Relaxed structures: CoTa on amorphous Al2O3

The learned potential PET-MAD made the oxide and the electrode by melting and quenching. DFT then relaxed the atoms toward forces of 0.1 eV/Å.

A periodic stack of oxide and electrode (Al58Co42O87Ta41), relaxed in r2SCAN:
228
Lattice="10.5 0 0 0 10.5 0 0 0 27.9014" pbc="T T T"
O 9.409 5.735 0.016
O 1.056 6.829 0.23
Al 1.755 2.966 0.389
O 3.522 2.405 0.518
O 6.589 6.668 0.459
Al 4.896 1.285 0.55
O 9.017 8.289 0.604
Al 8.743 10.158 0.641
O 1.309 1.301 1.123
O 0.433 3.85 1.247
Al 5.31 5.731 1.311
O 2.654 9.255 1.274
Al 0.109 5.591 1.446
Al 7.561 7.76 1.442
O 3.694 6.4 1.548
Al 9.485 2.676 1.69
O 9.361 0.852 1.768
O 7.297 9.449 1.809
O 5.763 1.23 2.081
O 7.943 3.373 2.409
Al 0.533 0.826 2.635
O 5.84 4.844 2.7
O 1.171 6.227 2.759
O 9.369 5.62 2.911
Al 2.212 9.374 2.909
O 7.184 6.963 2.976
Al 6.473 10.348 3.013
Al 6.61 2.433 3.128
Al 2.856 6.387 3.099
Al 7.665 5.084 3.155
O 0.381 9.6 3.21
O 10.472 2.339 3.339
O 2.332 0.558 3.504
O 3.205 4.835 3.844
O 2.802 8.009 3.872
O 7.308 1.026 4.048
O 5.341 2.882 4.232
Al 0.091 6.093 4.159
O 5.671 9.229 4.169
Al 4.948 4.638 4.324
Al 6.28 7.528 4.361
O 7.35 4.65 4.835
Al 0.158 2.941 4.946
O 5.085 6.371 4.904
Al 0.047 9.299 4.933
O 0.592 4.663 5.084
O 0.332 7.568 5.138
Al 2.444 0.851 5.241
O 1.789 2.489 5.522
Al 2.436 4.444 5.476
Al 2.285 8.012 5.649
Al 7.903 1.026 5.74
O 9.129 2.458 5.731
O 7.46 7.577 5.652
O 1.617 9.765 5.707
O 9.128 10.02 5.705
O 4.17 0.85 5.789
Al 5.001 2.47 5.939
Al 5.086 9.81 5.874
O 4.135 4.022 6.05
O 2.598 6.252 6.051
Al 7.893 3.676 6.179
O 4.039 8.441 6.307
O 6.706 2.351 6.496
O 6.725 10.198 6.464
Al 4.284 6.586 6.636
Al 7.997 8.995 6.626
Al 7.436 6.454 7.085
O 8.336 4.963 7.272
O 5.775 6.148 7.504
O 8.147 7.857 7.919
Co 3.759 8.216 8.726
Ta 8.719 4.414 9.24
Ta 6.985 1.681 9.309
Ta 9.953 1.971 9.26
Ta 1.926 6.462 9.379
Ta 5.007 6.13 9.461
Co 1.985 2.472 9.553
Co 3.197 4.435 9.731
Co 1.116 0.088 9.836
Ta 8.046 7.881 9.93
Ta 3.827 0.871 9.972
Ta 5.782 9.587 10.029
Co 9.833 6.231 10.213
Co 0.137 8.515 10.181
Co 5.675 3.465 10.268
Ta 8.737 0.026 10.749
Co 7.249 5.548 10.719
Ta 0.682 4.156 10.829
Ta 2.786 8.811 10.825
Ta 8.433 2.729 11.597
Ta 3.474 3.014 11.718
Co 0.977 6.871 11.712
Ta 0.743 1.502 11.814
Ta 5.833 7.38 11.885
Ta 5.872 1.297 11.973
Ta 3.182 5.867 11.975
Co 8.993 7.754 12.239
Co 4.801 9.559 12.23
Ta 9.145 5.307 12.431
Ta 6.018 4.341 12.556
Ta 0.445 9.38 12.632
Ta 7.379 9.48 13.129
Co 2.722 8.152 13.164
Co 1.212 4.804 13.325
Ta 3.02 0.274 13.441
Co 8.999 0.917 13.375
Co 10.141 3.148 13.499
Co 2.032 2.513 13.713
Co 4.952 6.19 13.752
Co 4.646 2.32 13.913
Co 3.338 4.391 14.122
Ta 0.321 6.951 14.113
Co 7.025 2.08 14.187
Co 7.918 4.134 14.288
Ta 7.458 6.654 14.328
Co 5.551 0.19 14.434
Co 9.416 9.097 14.561
Ta 4.659 8.462 14.656
Ta 0.482 0.936 14.922
Co 2.895 6.552 15.022
Ta 5.56 4.242 15.349
Co 9.715 5.12 15.312
Co 9.196 2.51 15.543
Co 7.042 8.585 15.647
Ta 1.664 8.903 15.616
Co 0.981 3.532 15.769
Ta 7.939 0.325 15.862
Ta 3.219 2.349 15.899
Co 3.605 10.229 16.106
Co 5.327 6.601 16.201
Co 5.481 1.576 16.306
Ta 9.226 7.695 16.502
Co 3.238 4.82 16.575
Co 7.63 5.459 16.66
Ta 1.084 6.077 16.818
Co 10.174 9.941 16.989
Ta 7.352 2.987 17.083
Co 5.633 9.367 17.295
Co 1.709 1.087 17.387
Ta 3.593 7.669 17.427
Co 9.79 4.138 17.536
Ta 9.811 1.63 17.774
Ta 1.759 3.51 18.128
Ta 5.013 4.681 18.127
Ta 6.69 7.134 18.128
Co 0.833 8.184 18.058
Ta 4.229 0.742 18.173
Co 6.845 0.781 18.284
Ta 8.198 9.507 18.713
Ta 9.277 6.272 18.801
Co 2.613 5.776 18.881
Co 7.812 4.376 19.051
Co 5.836 2.55 19.265
Al 6.322 5.571 20.523
O 1.837 5.63 20.653
O 9.545 6.903 20.746
O 8.088 9.472 20.799
Al 6.787 0.335 21.065
O 6.03 2.005 21.107
O 7.596 4.373 21.117
O 6.677 7.159 21.387
Al 3.395 5.489 21.516
O 5.02 4.761 21.638
Al 0.472 6.249 21.551
Al 8.324 7.902 21.597
O 5.271 9.764 21.957
O 3.795 7.156 22.103
Al 6.02 3.384 22.195
Al 5.311 8.019 22.197
Al 8.662 4.136 22.527
O 1.023 7.573 22.579
O 10.213 5.065 22.711
O 7.086 0.59 22.904
O 9.012 2.542 22.923
O 2.566 5.223 23.136
Al 5.275 0.457 23.299
O 8.807 7.844 23.343
O 4.964 2.348 23.432
O 7.005 4.382 23.446
Al 2.505 7.018 23.46
O 3.138 0.599 23.849
O 6.001 7.554 23.806
Al 8.289 1.368 23.954
Al 3.177 2.352 24.099
O 1.557 3.03 24.082
Al 0.966 4.795 24.062
Al 0.013 7.743 24.12
Al 6.431 5.819 24.207
O 3.364 8.271 24.486
O 0.694 9.392 24.55
O 1.148 6.462 24.761
Al 2.409 9.784 24.772
Al 7.715 8.04 24.92
O 9.803 1.113 24.964
O 5.403 0.36 25.103
O 7.309 2.13 25.24
O 7.994 9.81 25.17
Al 5.543 2.142 25.314
Al 0.342 2.475 25.262
O 5.149 5.816 25.443
O 7.616 6.312 25.439
O 10.223 4.128 25.455
Al 4.735 7.571 25.477
O 3.968 2.972 25.561
Al 9.752 9.919 25.579
O 9.597 7.969 25.787
O 6.183 8.373 26.143
Al 6.429 10.091 26.367
O 2.431 10.069 26.558
O 1.277 2.107 26.703
O 7.435 4.177 26.757
Al 6.486 5.646 26.799
Al 9.172 4.353 26.869
Al 7.532 2.317 27.026
O 3.675 7.544 27.015
O 5.707 2.278 27.201
Al 4.066 3.604 27.204
O 10.193 10.168 27.293
Al 10.017 7.345 27.383
Al 1.212 0.5 27.48
O 7.549 0.494 27.472
O 2.536 4.543 27.533
Al 3.502 9.186 27.703
O 4.949 10.185 27.722
O 9.096 2.769 27.776
O 5.135 4.83 27.767
Al 2.714 6.289 27.873

A periodic stack of oxide and electrode (Al58Co42O87Ta41), relaxed in r2SCAN:
228
Lattice="10.5 0 0 0 10.5 0 0 0 27.1071" pbc="T T T"
O 9.549 0.957 0.155
O 6.779 2.519 0.442
O 2.308 1.96 0.456
O 6.656 7.639 0.553
O 1.954 10.018 0.557
Al 1.96 8.157 0.71
O 3.871 8.206 0.934
Al 0.118 10.159 0.924
Al 7.935 1.272 0.962
O 0.047 3.447 1.062
O 4.764 3.742 1.219
Al 6.543 4.283 1.212
Al 1.206 4.905 1.379
O 2.006 6.587 1.573
O 0.324 8.483 1.662
Al 2.337 0.858 1.902
O 10.159 5.598 2.097
O 0.627 0.714 2.334
Al 9.465 3.962 2.345
O 6.272 5.768 2.347
Al 6.887 7.406 2.335
O 7.737 3.924 2.457
O 8.286 0.997 2.586
Al 4.17 8.567 2.631
Al 3.812 3.594 2.697
Al 10.201 7.248 2.743
O 2.322 4.541 2.842
O 5.885 8.72 3.049
O 3.325 10.037 3.021
O 3.293 1.957 3.093
O 8.476 7.547 3.131
Al 2.35 6.269 3.25
Al 9.798 1.176 3.407
O 3.785 7.143 3.679
O 9.867 2.98 3.768
Al 6.747 4.809 3.935
O 4.839 4.153 4.039
O 0.949 6.971 4.045
Al 3.792 0.738 4.281
O 5.59 0.677 4.628
O 9.878 0.08 4.678
O 8.581 5.36 4.674
Al 6.115 9.492 4.683
O 6.432 6.494 4.816
Al 8.159 7.116 4.949
O 7.198 3.292 5.049
Al 8.94 3.707 5.103
Al 4.782 6.973 5.187
O 7.575 8.916 5.362
O 4.737 8.72 5.585
Al 6.262 1.974 5.738
Al 3.998 4.035 5.652
Al 0.775 7.095 5.841
O 9.638 7.765 5.826
Al 9.221 9.521 5.798
O 3.05 0.471 5.868
O 2.436 3.292 6.043
O 4.149 5.693 6.164
O 4.754 2.597 6.315
O 0.778 5.449 6.416
O 9.781 2.991 6.46
O 1.973 8.204 6.474
Al 3.3 9.348 6.677
Al 0.92 3.707 6.936
O 7.225 1.278 7.039
Al 3.126 1.868 7.119
O 9.528 10.472 7.218
Al 9.007 1.659 7.425
Co 5.143 5.849 7.853
O 1.435 2.202 8.029
Co 5.32 8.697 8.158
Co 1.069 5.674 8.34
Co 1.92 8.185 8.649
Ta 6.617 0.583 8.973
Co 9.204 10.055 9.008
Co 4.637 1.984 9.103
Co 9.834 7.534 9.177
Ta 7.086 6.712 9.298
Ta 2.576 4.19 9.468
Ta 3.742 10.214 9.505
Co 8.556 2.533 9.597
Ta 4.078 6.99 9.55
Ta 0.48 1.765 9.761
Ta 5.5 4.277 9.751
Ta 10.018 4.642 9.834
Co 7.866 8.873 10.448
Co 5.55 8.781 10.522
Ta 1.363 6.646 10.642
Co 7.706 4.678 10.671
Ta 0.348 9.332 10.676
Co 6.571 2.172 10.93
Co 8.665 0.597 11.011
Co 2.17 0.552 11.22
Co 2.861 8.536 11.296
Ta 3.947 2.409 11.363
Ta 9.044 6.937 11.499
Co 1.475 3.127 11.586
Co 6.224 6.383 11.6
Ta 3.647 5.363 11.737
Co 6.547 10.394 11.816
Ta 9.111 3.054 12.003
Co 4.285 10.443 12.204
Ta 0.291 0.84 12.71
Ta 6.122 3.954 12.803
Co 0.51 8.043 12.758
Ta 4.809 8.074 12.782
Ta 0.513 5.106 12.903
Co 8.148 5.336 13.014
Co 7.657 1.5 13.101
Ta 8.696 9.383 13.16
Co 5.344 1.655 13.353
Co 2.667 1.541 13.465
Co 7.142 7.508 13.584
Ta 2.37 9.54 13.626
Ta 3.151 3.858 13.938
Co 0.56 2.928 13.995
Co 4.785 5.891 13.951
Co 6.353 9.892 14.22
Ta 2.36 6.749 14.416
Co 9.286 1.158 14.588
Ta 9.624 6.934 14.678
Ta 8.827 3.919 14.794
Co 0.205 9.379 14.883
Ta 4.23 0.545 15.295
Co 5.423 3.543 15.266
Ta 6.786 5.715 15.293
Ta 1.263 1.15 15.59
Ta 6.983 1.777 15.577
Ta 5.062 8.082 15.653
Ta 0.983 4.63 15.805
Co 3.196 2.695 16.098
Co 7.669 7.957 16.15
Ta 2.321 9.02 16.414
Ta 8.776 10.122 16.376
Ta 3.99 5.126 16.551
Co 6.24 10.232 16.678
Ta 9.623 2.459 16.936
Co 10.344 8.143 16.976
Ta 9.022 5.727 17.172
Ta 7.198 3.847 17.539
Co 6.261 6.239 17.603
Ta 1.674 6.49 17.647
Co 2.633 0.879 17.72
Ta 4.862 2.151 17.788
Co 4.072 7.416 17.887
Co 4.355 9.791 17.879
Co 7.794 1.267 18.11
Ta 1.897 3.363 18.131
Ta 0.379 0.123 18.21
Ta 6.608 8.491 18.255
Co 2.294 8.787 18.833
Co 3.478 5.217 18.992
Al 9.164 3.526 19.58
O 0.459 3.264 19.718
Al 3.249 0.5 19.968
O 7.542 0.702 20.015
O 5.237 2.366 19.963
O 7.653 8.568 20.034
O 10.335 0.243 20.155
Al 8.692 9.986 20.614
O 2.445 9.523 20.78
Al 6.135 1.143 20.902
O 2.607 2.001 20.872
O 4.075 4.869 20.932
O 4.733 0.01 20.969
Al 4.02 3.1 20.975
O 8.684 3.578 21.229
Al 7.089 7.433 21.207
Al 1.167 2.973 21.295
O 5.255 7.54 21.257
Al 0.783 9.759 21.294
O 6.976 5.668 21.47
O 9.961 8.645 21.484
Al 5.244 5.839 21.739
Al 4.273 8.973 21.765
O 1.765 4.436 22.091
Al 8.159 4.694 22.413
O 8.374 10.298 22.357
O 6.407 1.713 22.569
O 4.139 3.067 22.769
O 7.723 7.712 22.805
O 0.388 2.606 22.85
Al 3.282 4.618 23.037
O 0.885 10.412 23.001
O 3.084 8.6 23.093
Al 9.134 8.775 23.076
O 5.438 9.262 23.216
O 9.666 5.215 23.3
O 4.783 5.549 23.417
Al 7.617 0.813 23.577
Al 0.668 4.28 23.607
Al 5.115 2.079 23.946
Al 1.587 9.046 23.911
Al 0.283 1.312 23.988
O 7.4 4.535 24.108
O 0.066 8.144 24.076
Al 6.639 8.339 24.108
Al 4.047 9.617 24.336
O 2.18 5.042 24.375
O 3.897 0.874 24.452
O 9.136 1.036 24.554
O 8.034 9.273 24.687
O 6.439 1.086 24.891
Al 8.98 4.836 24.933
Al 5.747 5.113 25.002
O 6.45 6.908 25.124
O 5.043 3.408 25.323
O 10.363 3.813 25.301
O 2.492 9.575 25.297
O 1.284 1.598 25.397
O 5.184 9.057 25.695
Al 10.385 7.66 25.759
Al 2.557 5.738 25.948
O 9.135 6.395 25.926
Al 8.797 10.379 25.962
O 4.262 6.156 26.102
Al 5.869 0.114 26.23
Al 2.688 0.702 26.191
O 1.518 7.21 26.267
Al 7.495 6.631 26.506
O 9.992 9.174 26.509
Al 0.927 2.911 26.678
O 6.895 5.018 26.717
Al 4.999 7.627 26.778
O 1.932 4.478 26.947
O 4.513 0.951 26.964
Al 5.076 2.638 26.958
O 7.338 10.38 27.095

A periodic stack of oxide and electrode (Al58Co42O87Ta41), relaxed in r2SCAN:
228
Lattice="10.5 0 0 0 10.5 0 0 0 27.5298" pbc="T T T"
O 8.389 8.73 0.207
O 6.258 0.344 0.398
O 0.717 1.187 0.479
O 5.771 7.751 0.501
O 8.351 2.283 0.679
Al 6.439 6.166 0.675
Al 6.717 9.167 0.831
Al 9.445 7.471 0.876
Al 2.377 1.487 1.208
O 4.912 5.274 1.342
Al 3.333 6.263 1.3
Al 9.881 1.898 1.432
Al 1.97 8.935 1.516
O 7.982 6.641 1.664
Al 7.146 1.242 1.841
O 0.441 7.966 1.81
O 3.014 2.941 1.946
O 5.948 2.477 2.19
O 2.01 5.422 2.245
O 2.298 0.041 2.302
Al 4.679 3.629 2.301
O 3.148 7.82 2.316
O 6.896 9.834 2.506
O 0.418 2.67 2.717
O 8.86 1.141 2.754
Al 0.986 6.649 3.006
Al 2.097 3.701 3.335
Al 8.201 6.226 3.312
O 9.939 5.94 3.405
O 3.913 4.356 3.748
O 7.88 4.609 3.944
Al 10.032 1.651 3.977
Al 2.172 0.385 4.062
Al 6.709 9.059 4.063
Al 3.467 7.993 4.207
O 7.882 7.649 4.3
O 2.462 2.08 4.397
O 1.589 7.525 4.401
O 5.29 8.053 4.356
O 0.452 0.217 4.561
Al 9.777 4.564 4.572
O 1.114 4.534 4.728
O 3.114 9.663 4.859
O 9.701 2.871 5.144
O 5.148 2.298 5.312
Al 4.198 4.993 5.332
O 6.859 10.285 5.386
O 3.642 6.679 5.536
Al 7.314 4.472 5.654
Al 3.521 2.261 5.841
O 5.854 5.452 5.786
Al 6.489 1.513 5.991
O 8.822 5.517 6.01
Al 8.455 7.277 5.982
O 9.9 8.245 6.003
Al 1.062 7.499 6.086
Al 10.491 9.941 6.129
Al 5.269 7.268 6.166
O 7.587 2.864 6.34
O 3.205 3.947 6.353
Al 1.517 4.408 6.482
O 9.536 0.704 6.781
O 6.978 7.844 6.764
O 4.707 8.915 6.799
O 1.49 9.1 6.843
Al 3.193 9.819 6.805
O 2.978 1.036 6.937
Al 9.384 2.495 6.971
O 1.108 6.046 7.053
Al 6.351 9.589 7.059
O 0.541 3.257 7.363
O 6.128 0.805 7.559
Co 5.688 5.663 8.578
Co 9.385 0.554 8.773
Co 8.394 5.173 8.801
Co 3.648 6.909 8.894
Co 2.551 0.694 9.075
Co 6.315 3.459 9.077
Ta 6.796 7.76 9.133
Ta 1.127 6.052 9.156
Ta 1.379 8.982 9.229
Ta 6.729 0.354 9.444
Co 4.494 1.92 9.524
Ta 0.874 3.201 9.467
Ta 8.529 2.65 9.933
Ta 3.766 4.594 9.957
Ta 4.266 9.392 9.983
Co 0.53 0.812 10.405
Co 8.921 9.516 10.354
Ta 9.24 7.012 10.459
Ta 6.926 5.232 10.829
Co 5.103 6.907 10.814
Co 9.805 4.614 10.867
Ta 2.646 7.296 11.196
Co 0.434 8.605 11.312
Ta 2.934 2.099 11.432
Ta 5.918 2.647 11.382
Co 6.602 8.695 11.407
Co 1.738 4.556 11.632
Co 2.417 10.119 11.609
Co 5.182 0.351 11.72
Ta 7.941 0.521 12.052
Co 8.212 3.086 12.268
Co 4.348 4.651 12.3
Co 0.418 6.479 12.353
Ta 0.107 2.563 12.468
Co 10.317 10.437 12.525
Co 4.254 8.595 12.578
Ta 8.803 8.3 12.994
Ta 8.728 5.398 13.079
Ta 5.876 6.703 13.302
Co 6.533 4.268 13.531
Ta 2.687 6.112 13.623
Co 6.321 9.617 13.635
Co 4.789 2.597 13.698
Co 2.53 3.426 13.685
Ta 3.786 0.308 13.777
Ta 1.474 8.852 13.752
Co 6.966 1.76 13.951
Co 1.403 0.929 14.097
Co 0.495 4.585 14.104
Co 8.764 3.314 14.571
Ta 9.124 0.218 14.689
Co 4.577 4.864 14.925
Ta 10.251 6.659 15.081
Ta 4.257 8.232 15.183
Co 7.427 5.55 15.521
Ta 7.166 8.234 15.533
Ta 0.531 2.577 15.614
Ta 5.769 0.382 15.816
Ta 3.453 2.474 15.831
Co 1.815 7.754 15.878
Ta 6.343 3.276 15.975
Ta 2.208 5.189 16.071
Co 9.757 8.632 16.283
Ta 2.679 10.277 16.396
Co 8.361 1.931 16.515
Co 9.569 4.494 16.626
Co 0.071 0.374 16.798
Ta 5.33 6.132 16.944
Ta 8.093 10.127 17.388
Ta 8.372 6.834 17.516
Co 0.66 6.515 17.636
Co 4.261 3.967 17.669
Co 3.185 7.745 17.779
Ta 5.352 8.984 17.799
Co 2.07 1.711 17.93
Co 1.302 3.896 17.946
Ta 4.617 1.402 18.165
Ta 0.799 8.872 18.232
Ta 9.897 2.143 18.375
Ta 7.488 4.093 18.351
Ta 2.922 5.738 18.847
Co 3.004 9.955 18.916
Ta 9.942 5.168 19.105
Al 8.257 10.137 20.096
O 0.178 9.095 20.263
O 9.571 0.968 20.355
Al 8.167 2.322 20.57
O 6.806 3.611 20.568
O 2.505 0.062 20.723
O 4.684 1.574 20.694
Al 3.411 8.292 20.707
O 9.54 6.165 20.847
O 3.129 6.413 20.766
O 5.245 8.919 20.914
Al 0.7 0.263 20.991
O 7.204 0.805 21.021
Al 2.908 1.792 21.247
O 1.155 2.097 21.202
Al 5.214 3.237 21.227
O 6.62 6.153 21.169
Al 9.773 7.894 21.19
O 3.469 3.682 21.303
Al 8 5.099 21.343
O 8.151 8.668 21.253
Al 5.593 0.165 21.353
Al 6.558 7.82 21.466
O 9.063 3.53 21.63
Al 2.772 5.166 21.973
Al 0.241 3.272 22.086
O 1.024 4.897 22.358
O 2.999 8.264 22.571
O 0.714 10.299 22.749
O 0.122 7.654 22.76
O 5.438 3.06 23.003
O 5.352 0.163 23.078
O 2.975 1.516 23.071
O 8.448 5.757 23.068
Al 10.246 5.971 23.175
O 6.027 7.737 23.235
O 3.809 5.633 23.37
Al 1.42 8.721 23.521
Al 4.227 7.382 23.584
O 0.316 2.602 23.701
Al 1.448 1.021 23.86
Al 4.557 1.664 23.891
Al 4.921 4.369 24.145
Al 7.19 6.568 24.082
Al 5.553 9.698 24.607
O 6.111 5.42 24.729
O 10.476 5.383 24.849
O 1.949 9.896 24.871
O 3.914 3.169 24.957
O 1.712 7.383 24.966
O 4.302 8.389 25.062
Al 0.221 3.499 25.234
O 8.342 7.127 25.346
O 7.088 9.517 25.285
O 4.811 0.643 25.367
O 1.378 1.716 25.611
Al 8.53 8.908 25.926
O 9.995 9.812 25.909
O 9.154 3.719 26.029
Al 2.755 8.414 25.989
Al 2.724 2.803 26.145
Al 8.982 5.596 26.12
O 1.623 4.205 26.248
Al 1.282 6.063 26.178
Al 0.952 0.069 26.413
O 6.17 2.777 26.512
Al 5.273 1.379 26.887
Al 7.679 3.365 26.982
O 7.512 5.155 27.199
O 10.209 6.382 27.202
O 2.668 6.77 27.227
O 3.496 1.727 27.352
O 2.104 9.424 27.354

A periodic stack of oxide and electrode (Al58Co42O87Ta41), relaxed in r2SCAN:
228
Lattice="10.5 0 0 0 10.5 0 0 0 27.1544" pbc="T T T"
O 7.606 3.107 0.068
O 8.581 5.733 0.19
O 7.935 0.385 0.32
O 4.841 3.211 0.282
O 3.158 8.51 0.617
Al 4.652 5.169 0.673
O 5.599 6.768 0.675
Al 7.449 6.982 0.841
Al 4.913 8.38 0.932
O 2.846 5.179 0.995
O 4.007 0.643 1.088
Al 6.302 3.08 1.247
Al 1.674 7.562 1.23
Al 2.378 10.223 1.22
Al 0.187 2.109 1.354
O 0.307 6.256 1.413
O 7.569 8.579 1.62
O 1.589 1.164 1.866
O 0.908 3.538 1.908
Al 7.936 0.633 2.038
O 5.886 4.599 1.997
O 6.415 1.579 2.198
O 1.248 9.117 2.158
Al 1.653 5.076 2.448
O 9.394 1.612 2.477
O 5.068 9.266 2.467
Al 4.965 0.568 2.646
O 7.863 6.263 2.616
O 2.287 6.828 2.823
Al 9.641 6.191 2.885
Al 2.259 2.389 3.016
Al 8.035 8.477 3.319
O 2.809 4.03 3.388
O 3.827 1.59 3.511
Al 6.295 5.528 3.535
O 5.006 6.81 3.543
O 9.681 7.861 3.514
O 7.892 10.302 3.574
Al 0.55 8.906 3.81
O 0.273 5.283 3.888
Al 10.069 1.375 4.129
Al 5.407 8.606 4.127
Al 3.331 6.921 4.224
O 1.188 1.964 4.359
O 5.508 10.487 4.55
O 5.293 4.41 4.633
O 7 8.013 4.693
O 10.302 10.227 4.677
Al 3.633 4.228 4.915
O 7.403 5.345 5.03
Al 7.176 0.705 5.057
O 3.991 8.339 5.115
Al 4.473 1.428 5.232
O 1.495 8.338 5.194
O 2.693 5.672 5.348
O 6.21 2.15 5.436
O 9.007 1.725 5.511
Al 0.922 5.119 5.552
O 3.026 0.471 5.889
O 3.482 2.818 5.898
Al 6.5 3.922 5.915
Al 2.854 9.28 5.986
Al 1.886 1.975 6.061
Al 7.253 6.762 6.13
O 0.919 3.534 6.331
O 7.763 10.15 6.324
Al 9.571 0.053 6.427
O 0.352 6.245 6.776
O 9.028 4.322 6.927
Al 0.847 7.889 6.878
O 0.544 1.142 7.043
Al 9.873 2.767 7.086
O 10.092 9.031 7.181
O 2.38 8.586 7.527
Ta 6.748 9.501 7.958
Co 5.678 4.97 8.079
Co 7.679 3.732 8.296
Co 4.347 6.918 8.425
Ta 9.824 5.354 8.491
Ta 7.181 6.895 8.874
Ta 9.39 9.051 9.126
Ta 0.709 1.096 9.213
Co 5.366 0.344 9.303
Ta 8.082 1.381 9.256
Ta 5.468 2.823 9.429
Ta 2.795 9.518 9.35
Co 9.965 3.082 9.733
Ta 2.264 3.912 9.81
Co 3.021 1.506 9.921
Ta 1.788 6.742 10.107
Co 9.481 6.968 10.334
Ta 5.092 8.243 10.333
Co 7.306 9.487 10.349
Ta 4.602 5.388 10.441
Ta 7.818 4.619 10.598
Co 0.713 8.952 10.712
Co 9.524 0.726 11.088
Co 0.189 4.932 11.074
Co 7.138 7.04 11.431
Co 4.339 10.464 11.384
Ta 6.73 1.016 11.777
Ta 1.936 0.15 11.948
Ta 3.949 2.668 11.924
Co 6.197 3.434 11.916
Ta 0.896 2.692 11.992
Ta 8.821 8.908 12.232
Co 0.693 7.032 12.254
Co 8.896 3.198 12.482
Ta 3.145 8.147 12.501
Ta 2.543 5.176 12.595
Co 5.92 8.951 12.595
Ta 9.072 6.072 12.885
Ta 5.338 6.349 12.966
Co 0.508 9.088 13.398
Ta 9.539 0.775 13.647
Co 0.367 4.723 13.581
Co 7.184 4.793 13.553
Ta 4.456 0.381 13.767
Co 7.328 7.483 13.948
Co 7.253 10.343 14.004
Co 2.784 2.499 14.071
Co 1.679 0.539 14.278
Ta 6.759 2.41 14.331
Co 4.693 4.184 14.326
Co 0.305 2.571 14.524
Co 2.65 8.948 14.667
Ta 0.871 7.084 14.882
Ta 3.648 6.425 15.198
Ta 5.482 8.596 15.265
Ta 9.017 3.973 15.4
Ta 8.733 8.854 15.438
Ta 1.796 4.303 15.622
Co 8.995 6.374 15.608
Ta 6.454 5.716 15.734
Co 0.428 9.675 15.774
Co 6.029 0.586 15.993
Co 3.553 0.094 16.071
Ta 4.284 2.481 16.235
Ta 8.62 1.222 16.307
Ta 1.308 1.383 16.552
Co 6.699 3.126 16.799
Co 3.245 8.272 16.898
Co 0.089 5.247 17.128
Co 4.327 4.856 17.203
Co 0.017 7.715 17.329
Co 10.201 2.948 17.425
Co 7.405 9.302 17.506
Ta 2.145 6.34 17.706
Co 5.138 9.695 17.731
Ta 8.265 6.969 17.831
Ta 5.21 7.231 17.751
Co 1.64 9.65 17.765
Co 2.325 3.494 17.944
Ta 9.733 9.951 18.156
Ta 6.587 1.139 18.426
Ta 3.501 0.711 18.5
Co 4.731 2.846 18.58
O 8.871 5.843 19.383
Al 10.265 7.215 20.007
O 10.125 0.279 20.083
O 7.502 1.519 20.348
O 2.674 0.582 20.366
Al 1.216 9.985 20.371
Al 8.674 4.542 20.498
O 6.958 4.111 20.749
O 1.196 8.239 20.683
O 9.851 3.236 20.836
Al 9.193 1.518 20.853
O 8.999 8.025 20.944
O 0.688 5.884 21.019
Al 6.218 2.521 21.104
O 4.529 2.993 21.326
Al 3.144 1.89 21.38
Al 0.697 4.218 21.628
O 6.189 7.162 21.574
O 2.187 3.322 21.813
Al 6.785 5.509 21.849
Al 1.798 7.142 21.967
Al 7.655 8.231 21.988
O 8.538 5.396 22.099
O 3.394 8.347 22.176
O 3.159 5.941 22.33
O 1.271 10.37 22.335
Al 3.758 4.257 22.375
O 9.142 1.077 22.627
Al 4.633 7.108 22.566
O 6.987 9.679 22.615
O 3.668 0.917 22.831
O 5.4 5.088 22.797
O 6.306 1.904 22.936
Al 2.881 9.828 22.915
O 0.224 4.652 23.247
Al 7.512 0.624 23.314
Al 0.154 0.645 23.447
Al 9.624 6.222 23.385
O 0.687 7.405 23.505
O 8.138 7.371 23.539
Al 4.736 1.882 23.87
O 4.114 3.53 24.044
O 5.256 7.081 24.266
O 0.723 2.104 24.359
Al 5.027 5.155 24.63
O 2.8 9.14 24.592
Al 10.483 3.778 24.721
Al 6.983 7.055 24.832
Al 1.068 8.499 24.933
O 0.291 10.139 24.895
O 7.637 0.513 25.108
O 9.364 5.679 25.095
O 8.877 3.149 25.173
O 6.687 5.28 25.304
O 4.454 1.011 25.423
Al 1.11 1.224 25.878
Al 3.758 9.838 25.921
Al 8.104 4.539 26.047
O 3.969 5.207 26.039
O 0.82 4.66 26.112
O 7.528 7.999 26.22
Al 8.45 1.744 26.294
Al 7.141 9.726 26.378
O 2.364 2.588 26.494
O 0.841 7.586 26.491
O 2.221 0.053 26.62
Al 2.47 4.367 26.595
O 5.359 9.377 26.634
Al 10.286 6.09 26.681
O 10.204 1.641 26.903
Al 3.894 1.848 26.925
